Relaxed surfaces of Zn2AlCuS4 (I-4)

Miller indices refer to the conventional cell with roughly a = 5.3 Å, c = 10.6 Å. A slab's termination, or an adsorbate's site, needn't be the most stable one. Unless it was free, the lattice is the bulk crystal's, which may come from another functional.

A (100) slab with H added as an adsorbate (3 Al, 3 Cu, 1 H, 12 S and 6 Zn atoms, net moment 1 μB), relaxed in RPBE with the first 14 atoms held:
25
Lattice="5.4409 0 0 0 10.8892 0 0 0 22.4109" pbc="T T F"
S 4.192 6.521 5.531
S 1.367 9.671 5.692
Zn 5.418 8.071 6.563
Zn 2.929 6.117 7.249
Al 2.34 10.298 7.477
Cu 0.024 2.728 8.002
S 4.124 9.473 8.507
S 1.495 1.259 8.562
S 4.045 4.228 8.612
S 1.259 6.892 8.614
Zn 2.72 2.8 9.955
Al 0 5.515 9.955
Cu 2.72 8.23 9.955
Zn 0 10.837 9.955
S 4.109 1.379 11.35
S 4.192 6.891 11.288
S 1.352 9.544 11.306
S 1.306 4.167 11.36
Cu 0.627 2.134 12.279
Zn 2.365 6.038 12.424
Al 2.658 0.033 12.59
Zn 5.369 8.383 12.943
H 1.626 1.234 13.263
S 3.68 9.561 14.062
S 1.553 7.207 14.152

A (100) slab with H added as an adsorbate (3 Al, 3 Cu, 1 H, 12 S and 6 Zn atoms, net moment 1 μB), relaxed in RPBE with the first 14 atoms held:
25
Lattice="5.4409 0 0 0 10.8892 0 0 0 22.4109" pbc="T T F"
S 4.192 6.521 5.531
S 1.367 9.671 5.692
Zn 5.418 8.071 6.563
Zn 2.929 6.117 7.249
Al 2.34 10.298 7.477
Cu 0.024 2.728 8.002
S 4.124 9.473 8.507
S 1.495 1.259 8.562
S 4.045 4.228 8.612
S 1.259 6.892 8.614
Zn 2.72 2.8 9.955
Al 0 5.515 9.955
Cu 2.72 8.23 9.955
Zn 0 10.837 9.955
S 1.219 4.105 11.295
S 4.148 6.827 11.262
S 1.298 9.473 11.347
S 4.061 1.304 11.419
Cu 4.741 3.42 12.34
Al 3.136 10.304 12.284
Zn 2.85 5.385 12.731
Zn 0.116 7.939 12.932
H 3.699 4.053 13.396
S 3.897 9.242 14.028
S 1.772 6.885 14.14

A (100) slab with H added as an adsorbate (3 Al, 3 Cu, 1 H, 12 S and 6 Zn atoms), relaxed in RPBE with the first 14 atoms held:
25
Lattice="5.4409 0 0 0 10.8892 0 0 0 22.4109" pbc="T T F"
S 4.192 6.521 5.531
S 1.367 9.671 5.692
Zn 5.418 8.071 6.563
Zn 2.929 6.117 7.249
Al 2.34 10.298 7.477
Cu 0.024 2.728 8.002
S 4.124 9.473 8.507
S 1.495 1.259 8.562
S 4.045 4.228 8.612
S 1.259 6.892 8.614
Zn 2.72 2.8 9.955
Al 0 5.515 9.955
Cu 2.72 8.23 9.955
Zn 0 10.837 9.955
S 3.954 1.332 11.386
S 1.382 4.243 11.357
S 4.23 6.867 11.351
S 1.328 9.503 11.415
Cu 5.374 2.802 12.016
Al 3.385 10.108 12.206
Zn 2.498 5.959 12.509
Zn 0.046 8.283 13.07
S 3.965 9.539 14.247
S 1.455 6.805 14.342
H 2.401 7.805 14.504

A (100) slab (3 Al, 3 Cu, 12 S and 6 Zn atoms), relaxed in RPBE with the first 14 atoms held:
24
Lattice="5.4409 0 0 0 10.8892 0 0 0 22.4109" pbc="T T F"
S 4.192 6.521 5.531
S 1.367 9.671 5.692
Zn 5.418 8.071 6.563
Zn 2.929 6.117 7.249
Al 2.34 10.298 7.477
Cu 0.024 2.728 8.002
S 4.124 9.473 8.507
S 1.495 1.259 8.562
S 4.045 4.228 8.612
S 1.259 6.892 8.614
Zn 2.72 2.8 9.955
Al 0 5.515 9.955
Cu 2.72 8.23 9.955
Zn 0 10.837 9.955
S 3.947 1.259 11.347
S 1.397 4.226 11.301
S 4.182 6.892 11.298
S 1.315 9.476 11.407
Cu 5.42 2.724 11.906
Al 3.104 10.297 12.432
Zn 2.519 6.124 12.668
Zn 0.028 8.079 13.356
S 4.07 9.671 14.222
S 1.243 6.515 14.379
